Relaxed structures from a DFT study of N on O's site in HfO2 (P21/c); at a 3-fold site of O

They can include metastable forms, forms that only their symmetry keeps from distorting, and reference structures, such as a clean host or a free molecule. Many lattices were held, and may come from another functional. Learned potentials proposed many of the starting structures, and made any amorphous part.

A supercell with the defect (32 Hf, 1 N and 63 O atoms, charge +4, net moment 1 μB), relaxed in r2SCAN:
96
Lattice="1.7293 0 -10.4475 9.3624 0 5.2101 -5.1136 -10.3633 0.0068" pbc="T T T"
Hf 0.363 -2.405 -9.34
Hf -2.778 -10.175 -8.849
O -0.808 -6.176 -8.596
O 1.047 -9.015 -7.959
O 1.073 -3.841 -7.939
O 1.602 -6.467 -7.748
O 1.537 -1.317 -7.703
O -1.725 -9.46 -7.201
O 3.449 -4.201 -7.106
Hf -0.03 -5.401 -6.747
Hf 5.09 -5.393 -6.738
Hf 5.116 -0.134 -6.689
Hf 2.211 -7.96 -6.312
Hf 2.186 -2.806 -6.286
Hf 7.312 -2.827 -6.288
O -1.223 -6.88 -5.99
O 3.909 -6.869 -6.03
O 3.872 -1.606 -6.026
O 0.651 -9.104 -5.341
O 5.783 -9.085 -5.3
O 0.605 -3.923 -5.323
O 5.73 -3.933 -5.327
O 6.253 -6.475 -5.119
O 1.111 -6.439 -5.129
O 1.077 -1.272 -5.097
O 6.22 -1.254 -5.112
O -2.075 -8.809 -4.529
O 2.964 -3.501 -4.482
O 2.951 -8.636 -4.441
O 8.051 -3.496 -4.425
Hf -0.445 -7.566 -4.162
Hf 4.624 -7.506 -4.134
Hf 4.65 -2.377 -4.131
Hf -3.356 -10.164 -3.694
Hf 1.807 -10.162 -3.711
Hf 6.868 -4.997 -3.697
Hf 1.74 -4.95 -3.709
O -1.674 -6.167 -3.356
O 3.444 -6.035 -3.401
O 8.629 -0.858 -3.414
O 3.351 -1.08 -3.148
O 0.209 -9.035 -2.74
O 5.219 -9.003 -2.697
O 0.117 -3.887 -2.72
O 5.307 -3.836 -2.729
O 0.682 -6.513 -2.507
O 5.771 -6.509 -2.512
O 0.633 -1.354 -2.479
O 5.809 -1.299 -2.526
O -2.536 -9.353 -1.937
O 2.496 -9.489 -1.801
O 7.628 -4.304 -1.834
O 2.519 -4.166 -1.838
Hf 4.311 -0.047 -1.599
Hf -0.93 -5.469 -1.509
Hf 4.215 -5.383 -1.549
Hf 9.29 -0.212 -1.47
Hf 1.114 -2.883 -1.152
Hf 6.446 -7.991 -1.087
Hf 1.385 -7.945 -1.1
Hf 6.428 -2.814 -1.134
O 3.059 -6.858 -0.791
O 8.101 -1.703 -0.795
O -2.105 -6.935 -0.698
O 4.881 -9.1 -0.096
O -0.146 -9.034 -0.117
O -0.26 -3.949 -0.106
O 4.837 -3.932 -0.109
O 5.115 -1.307 0.013
O 5.39 -6.45 0.096
O 0.276 -6.402 0.117
O 0.213 -1.274 0.11
N -2.263 -10.327 0.346
O -2.804 -9.1 0.646
O 2.114 -3.288 0.679
O 2.095 -8.633 0.824
O 7.14 -3.474 0.777
Hf -1.185 -7.485 1.111
Hf 3.8 -7.548 1.078
Hf 8.862 -2.39 1.064
Hf 3.923 -2.585 1.163
O 2.672 -0.751 1.43
Hf 0.898 -10.127 1.512
Hf 6.062 -5.025 1.517
Hf 0.948 -4.909 1.528
O 2.65 -5.987 1.781
O 7.669 -0.898 1.804
O 4.438 -9.06 2.5
O 4.504 -3.906 2.532
O 4.918 -6.539 2.709
O 4.805 -1.349 2.714
O 1.614 -9.496 3.396
O 6.763 -4.341 3.417
Hf 8.434 -0.217 3.683
Hf 5.539 -7.967 4.049
O 7.279 -1.732 4.415

A supercell with the defect (32 Hf, 1 N and 63 O atoms, charge +4, net moment 1 μB), relaxed in HSE06:
96
Lattice="1.7293 0 -10.4475 9.3624 0 5.2101 -5.1136 -10.3633 0.0068" pbc="T T T"
Hf -2.78 -10.178 -8.847
O -0.812 -6.183 -8.583
O 1.057 -9.018 -7.963
O 1.084 -3.84 -7.944
O 1.59 -6.466 -7.741
O 1.529 -1.311 -7.697
O -1.72 -9.46 -7.21
O 3.457 -4.188 -7.12
Hf -0.035 -5.401 -6.746
Hf 5.085 -5.393 -6.738
Hf 5.114 -0.134 -6.681
Hf 2.216 -7.96 -6.309
Hf 2.191 -2.805 -6.284
Hf 7.313 -2.83 -6.289
O -1.232 -6.868 -5.975
O 3.896 -6.85 -6.01
O 3.865 -1.596 -6.011
O 0.659 -9.103 -5.345
O 5.796 -9.085 -5.302
O 0.615 -3.923 -5.329
O 5.739 -3.931 -5.334
O 6.241 -6.476 -5.114
O 1.099 -6.442 -5.121
O 1.064 -1.274 -5.09
O 6.208 -1.254 -5.106
O -2.072 -8.813 -4.539
O 2.964 -8.655 -4.459
O 2.97 -3.51 -4.491
O 8.061 -3.514 -4.446
Hf -0.451 -7.567 -4.16
Hf 4.621 -7.505 -4.134
Hf 4.644 -2.375 -4.129
Hf 9.718 -2.405 -4.13
Hf -3.349 -10.164 -3.693
Hf 1.811 -10.164 -3.708
Hf 1.743 -4.951 -3.709
Hf 6.871 -4.997 -3.698
O 3.432 -6.051 -3.384
O 8.616 -0.878 -3.392
O -1.683 -6.181 -3.34
O 3.352 -1.076 -3.144
O 0.216 -9.039 -2.744
O 5.228 -9.004 -2.702
O 0.125 -3.89 -2.724
O 5.315 -3.837 -2.734
O 0.669 -6.514 -2.498
O 5.76 -6.506 -2.507
O 0.624 -1.357 -2.469
O 5.802 -1.297 -2.521
O -2.53 -9.344 -1.948
O 7.639 -4.289 -1.852
O 2.52 -4.163 -1.851
O 2.507 -9.471 -1.818
Hf 4.312 -0.04 -1.6
Hf -0.937 -5.473 -1.507
Hf 4.21 -5.384 -1.549
Hf 9.284 -0.212 -1.468
Hf 1.112 -2.892 -1.154
Hf 6.45 -7.992 -1.086
Hf 1.391 -7.945 -1.098
Hf 6.431 -2.814 -1.136
O 3.049 -6.842 -0.771
O 8.086 -1.684 -0.774
O -2.112 -6.93 -0.684
O 4.892 -9.099 -0.101
O -0.132 -9.032 -0.121
O -0.252 -3.951 -0.113
O 4.845 -3.929 -0.115
O 5.108 -1.312 0.013
O 5.381 -6.454 0.102
O 0.264 -6.404 0.127
O 0.196 -1.279 0.117
N -2.253 -10.322 0.341
O -2.798 -9.119 0.636
O 2.122 -3.3 0.665
O 2.111 -8.652 0.805
O 7.152 -3.494 0.757
Hf -1.189 -7.484 1.116
Hf 3.798 -7.548 1.079
Hf 8.856 -2.39 1.064
Hf 3.925 -2.59 1.158
O 2.666 -0.755 1.391
Hf 0.905 -10.121 1.514
Hf 6.069 -5.028 1.516
Hf 0.95 -4.909 1.532
O 2.637 -6.004 1.8
O 7.655 -0.918 1.827
O 4.449 -9.064 2.496
O 4.513 -3.91 2.521
O 4.908 -6.541 2.716
O 4.782 -1.353 2.719
O 1.627 -9.477 3.378
O 6.772 -4.33 3.401
Hf 8.429 -0.221 3.684
Hf 5.542 -7.969 4.045
O 7.261 -1.714 4.435

A supercell with the defect (32 Hf, 1 N and 63 O atoms, charge +4, net moment 1 μB), relaxed in PBEsol:
96
Lattice="1.7293 0 -10.4475 9.3624 0 5.2101 -5.1136 -10.3633 0.0068" pbc="T T T"
Hf 0.366 -2.4 -9.34
Hf -2.776 -10.175 -8.852
O -0.808 -6.172 -8.597
O 1.044 -9.013 -7.953
O 1.076 -3.84 -7.937
O 1.603 -6.466 -7.747
O 1.537 -1.32 -7.707
O -1.721 -9.468 -7.203
O 3.451 -4.204 -7.103
Hf -0.027 -5.405 -6.748
Hf 5.092 -5.399 -6.736
Hf 5.121 -0.14 -6.683
Hf 2.208 -7.965 -6.311
Hf 2.186 -2.811 -6.285
Hf 7.31 -2.832 -6.287
O -1.223 -6.882 -5.992
O 3.905 -6.871 -6.029
O 3.873 -1.609 -6.024
O 0.651 -9.106 -5.332
O 5.786 -9.086 -5.302
O 0.606 -3.924 -5.321
O 5.73 -3.934 -5.324
O 6.251 -6.473 -5.122
O 1.109 -6.438 -5.129
O 1.077 -1.271 -5.101
O 6.219 -1.254 -5.109
O -2.074 -8.805 -4.531
O 2.964 -3.499 -4.477
O 2.952 -8.637 -4.44
O 8.053 -3.494 -4.425
Hf -0.444 -7.561 -4.159
Hf 4.626 -7.503 -4.135
Hf 4.65 -2.37 -4.128
Hf -3.358 -10.157 -3.697
Hf 1.802 -10.157 -3.705
Hf 6.864 -4.991 -3.697
Hf 1.737 -4.945 -3.707
O -1.677 -6.166 -3.356
O 3.441 -6.035 -3.4
O 8.628 -0.856 -3.413
O 3.349 -1.073 -3.153
O 0.208 -9.033 -2.731
O 5.222 -9.002 -2.699
O 0.114 -3.888 -2.719
O 5.306 -3.836 -2.727
O 0.679 -6.514 -2.508
O 5.77 -6.511 -2.515
O 0.632 -1.356 -2.485
O 5.804 -1.301 -2.522
O -2.536 -9.347 -1.941
O 2.498 -9.491 -1.8
O 7.629 -4.305 -1.834
O 2.518 -4.169 -1.836
Hf 4.304 -0.05 -1.592
Hf -0.93 -5.475 -1.508
Hf 4.217 -5.389 -1.549
Hf 9.295 -0.217 -1.472
Hf 1.11 -2.886 -1.153
Hf 1.381 -7.952 -1.099
Hf 6.446 -7.998 -1.09
Hf 6.427 -2.817 -1.133
O 3.055 -6.859 -0.791
O 8.101 -1.704 -0.795
O -2.107 -6.936 -0.696
O 4.883 -9.1 -0.098
O -0.149 -9.033 -0.11
O -0.262 -3.952 -0.104
O 4.839 -3.933 -0.107
O 5.117 -1.305 0.019
O 0.276 -6.401 0.117
O 5.388 -6.449 0.091
O 0.213 -1.276 0.105
N -2.262 -10.325 0.328
O -2.801 -9.102 0.636
O 2.113 -3.289 0.679
O 2.096 -8.634 0.822
O 7.142 -3.472 0.777
Hf -1.183 -7.48 1.114
Hf 3.801 -7.543 1.076
Hf 8.865 -2.384 1.064
Hf 3.926 -2.586 1.162
O 2.683 -0.75 1.409
Hf 0.894 -10.124 1.513
Hf 6.061 -5.021 1.516
Hf 0.947 -4.903 1.529
O 2.647 -5.988 1.783
O 7.666 -0.898 1.806
O 4.437 -9.06 2.498
O 4.505 -3.906 2.536
O 4.916 -6.539 2.705
O 4.801 -1.35 2.717
O 1.614 -9.498 3.396
O 6.764 -4.342 3.417
Hf 8.435 -0.222 3.682
Hf 5.535 -7.97 4.047
O 7.278 -1.733 4.416

A supercell with the defect (32 Hf, 1 N and 63 O atoms, charge +4, net moment 1 μB), relaxed in RPBE:
96
Lattice="1.7293 0 -10.4475 9.3624 0 5.2101 -5.1136 -10.3633 0.0068" pbc="T T T"
Hf 0.372 -2.404 -9.342
Hf -2.785 -10.17 -8.849
O -0.805 -6.171 -8.609
O 1.03 -9.008 -7.951
O 1.06 -3.843 -7.933
O 1.621 -6.464 -7.754
O 1.55 -1.326 -7.707
O -1.725 -9.458 -7.204
O 3.449 -4.204 -7.096
Hf -0.026 -5.403 -6.748
Hf 5.095 -5.393 -6.737
Hf 5.116 -0.133 -6.687
Hf 2.207 -7.96 -6.315
Hf 2.181 -2.81 -6.284
Hf 7.31 -2.824 -6.286
O 3.926 -6.894 -6.06
O -1.212 -6.896 -6.005
O 3.869 -1.603 -6.025
O 0.645 -9.108 -5.331
O 5.765 -9.08 -5.298
O 0.59 -3.926 -5.316
O 5.717 -3.934 -5.319
O 6.269 -6.472 -5.123
O 1.123 -6.435 -5.135
O 1.09 -1.273 -5.102
O 6.231 -1.254 -5.115
O -2.063 -8.827 -4.531
O 2.96 -3.5 -4.474
O 2.931 -8.605 -4.411
O 8.037 -3.47 -4.396
Hf -0.44 -7.568 -4.161
Hf 4.627 -7.504 -4.135
Hf 4.648 -2.375 -4.128
Hf -3.358 -10.167 -3.691
Hf 1.807 -10.16 -3.71
Hf 6.865 -4.995 -3.696
Hf 1.736 -4.948 -3.707
O -1.666 -6.156 -3.373
O 3.458 -6.013 -3.424
O 8.658 -0.823 -3.447
O 3.326 -1.116 -3.115
O 0.2 -9.035 -2.733
O 5.204 -8.997 -2.687
O 0.104 -3.883 -2.714
O 5.296 -3.835 -2.723
O 0.696 -6.514 -2.513
O 5.783 -6.514 -2.518
O 0.641 -1.35 -2.487
O 5.815 -1.302 -2.531
O -2.532 -9.343 -1.942
O 2.476 -9.523 -1.767
O 7.612 -4.328 -1.805
O 2.523 -4.164 -1.823
Hf 4.303 -0.059 -1.594
Hf -0.926 -5.467 -1.508
Hf 4.22 -5.386 -1.55
Hf 9.295 -0.214 -1.468
Hf 1.121 -2.87 -1.153
Hf 1.379 -7.95 -1.099
Hf 6.445 -7.995 -1.087
Hf 6.425 -2.814 -1.133
O 3.074 -6.884 -0.819
O 8.122 -1.735 -0.827
O -2.096 -6.942 -0.709
O 4.871 -9.103 -0.086
O -0.158 -9.039 -0.11
O -0.265 -3.946 -0.102
O 4.824 -3.937 -0.106
O 5.124 -1.306 0.013
O 0.292 -6.397 0.109
O 5.403 -6.449 0.09
O 0.228 -1.265 0.101
N -2.282 -10.336 0.331
O -2.811 -9.096 0.644
O 2.102 -3.27 0.692
O 7.118 -3.442 0.807
O 2.07 -8.602 0.859
Hf -1.179 -7.483 1.111
Hf 3.799 -7.548 1.078
Hf 8.864 -2.387 1.066
Hf 3.922 -2.584 1.164
O 2.671 -0.755 1.429
Hf 0.887 -10.132 1.512
Hf 6.058 -5.023 1.518
Hf 0.952 -4.902 1.523
O 2.672 -5.955 1.75
O 7.684 -0.868 1.772
O 4.426 -9.059 2.505
O 4.496 -3.899 2.544
O 4.928 -6.538 2.701
O 4.816 -1.344 2.71
O 1.587 -9.53 3.428
O 6.748 -4.361 3.443
Hf 8.434 -0.212 3.684
Hf 5.537 -7.966 4.05
O 7.301 -1.761 4.385
